Relaxed structures: Fm-3m Cu(111) on R-3m As(0001)

9 cells of Cu(111) on 4 of As(0001), with [01-1] along [1-210]; the film is strained by −0.5% and −0.5% in the plane and +0.3% along its normal. The learned potential PET-MAD placed the film on the substrate, for up to three pairs of terminations. DFT then relaxed up to 6 Å on each side of the interface, with the rest of the substrate held and the rest of the film rigid, and the same atoms of each slab alone.

The interface (As32Cu54), relaxed in r2SCAN+rVV10:
86
Lattice="7.5307 0 0 -3.7654 6.5218 0 0 0 38.4" pbc="T T F"
As 0.005 0.003 7.072
As 3.77 0.003 7.072
As -1.878 3.264 7.072
As 1.887 3.264 7.072
As 1.887 1.09 8.366
As 5.652 1.09 8.366
As 0.004 4.351 8.366
As 3.769 4.351 8.366
As 0.001 2.174 10.664
As 3.766 2.174 10.664
As -1.882 5.435 10.664
As 1.883 5.435 10.664
As 0 0 11.944
As 3.765 0 11.944
As -1.883 3.261 11.944
As 1.883 3.261 11.944
As 1.883 1.087 14.235
As 5.648 1.087 14.235
As 0 4.348 14.235
As 3.765 4.348 14.235
As 0.001 2.172 15.495
As 3.765 2.184 15.528
As -1.893 5.431 15.529
As 1.886 5.432 15.527
As 0.01 0.006 17.743
As -1.848 3.241 17.733
As 1.873 3.241 17.732
As 0.01 6.51 17.815
As 3.777 4.331 18.963
As 1.892 1.074 19.133
As 5.653 1.071 19.135
As 0.011 4.348 19.139
Cu 0.01 2.033 21.331
Cu 2.525 2.027 21.325
Cu 5.029 2.028 21.327
Cu -1.236 4.215 21.32
Cu 1.26 4.214 21.32
Cu 3.779 4.212 21.302
Cu -2.488 6.386 21.312
Cu 0.013 6.375 21.348
Cu 2.512 6.386 21.313
Cu 0.009 0.581 23.364
Cu 2.522 0.582 23.399
Cu 5.027 0.582 23.398
Cu -1.248 2.762 23.368
Cu 1.265 2.761 23.369
Cu 3.772 2.761 23.359
Cu -2.5 4.936 23.36
Cu 0.01 4.935 23.407
Cu 2.517 4.934 23.36
Cu 1.259 1.311 25.433
Cu 3.773 1.316 25.445
Cu 6.285 1.312 25.432
Cu 0.005 3.479 25.437
Cu 2.519 3.484 25.436
Cu 5.025 3.484 25.434
Cu -1.254 5.654 25.446
Cu 1.267 5.656 25.446
Cu 3.772 5.655 25.433
Cu 0.008 2.032 27.501
Cu 2.518 2.032 27.501
Cu 5.029 2.032 27.501
Cu -1.247 4.206 27.501
Cu 1.263 4.206 27.501
Cu 3.773 4.206 27.501
Cu -2.502 6.38 27.501
Cu 0.008 6.38 27.501
Cu 2.518 6.38 27.501
Cu 0.012 0.575 29.54
Cu 2.522 0.575 29.54
Cu 5.033 0.575 29.54
Cu -1.243 2.749 29.54
Cu 1.267 2.749 29.54
Cu 3.777 2.749 29.54
Cu -2.498 4.923 29.54
Cu 0.012 4.923 29.54
Cu 2.522 4.923 29.54
Cu 1.267 1.3 31.576
Cu 3.777 1.3 31.576
Cu 6.288 1.3 31.576
Cu 0.012 3.474 31.576
Cu 2.522 3.474 31.576
Cu 5.033 3.474 31.576
Cu -1.243 5.648 31.576
Cu 1.267 5.648 31.576
Cu 3.778 5.648 31.576

The strained slab of Fm-3m Cu(111) alone (Cu54), relaxed in r2SCAN+rVV10:
54
Lattice="7.5307 0 0 -3.7654 6.5218 0 0 0 24" pbc="T T F"
Cu 0.001 1.998 6.87
Cu 2.511 1.998 6.87
Cu 5.021 1.998 6.87
Cu -1.254 4.172 6.87
Cu 1.256 4.172 6.87
Cu 3.766 4.172 6.87
Cu -2.51 6.346 6.87
Cu 0.001 6.346 6.87
Cu 2.511 6.346 6.87
Cu -0.001 0.55 8.909
Cu 2.509 0.55 8.909
Cu 5.019 0.55 8.909
Cu -1.256 2.724 8.909
Cu 1.254 2.724 8.909
Cu 3.764 2.724 8.909
Cu -2.511 4.898 8.909
Cu -0.001 4.898 8.909
Cu 2.509 4.898 8.909
Cu 1.252 1.277 10.964
Cu 3.762 1.277 10.963
Cu 6.272 1.277 10.964
Cu -0.004 3.451 10.964
Cu 2.507 3.451 10.963
Cu 5.017 3.451 10.963
Cu -1.259 5.625 10.963
Cu 1.252 5.625 10.964
Cu 3.762 5.625 10.963
Cu 0.002 2 13.018
Cu 2.512 2 13.018
Cu 5.022 2 13.018
Cu -1.253 4.174 13.018
Cu 1.257 4.174 13.018
Cu 3.767 4.174 13.018
Cu -2.508 6.348 13.018
Cu 0.002 6.348 13.018
Cu 2.512 6.348 13.018
Cu 0.006 0.543 15.058
Cu 2.516 0.543 15.058
Cu 5.026 0.543 15.058
Cu -1.249 2.717 15.058
Cu 1.261 2.717 15.058
Cu 3.771 2.717 15.058
Cu -2.504 4.891 15.058
Cu 0.006 4.891 15.058
Cu 2.516 4.891 15.058
Cu 1.261 1.268 17.093
Cu 3.771 1.268 17.093
Cu 6.282 1.268 17.093
Cu 0.006 3.442 17.093
Cu 2.516 3.442 17.093
Cu 5.026 3.442 17.093
Cu -1.249 5.616 17.093
Cu 1.261 5.616 17.093
Cu 3.771 5.616 17.093
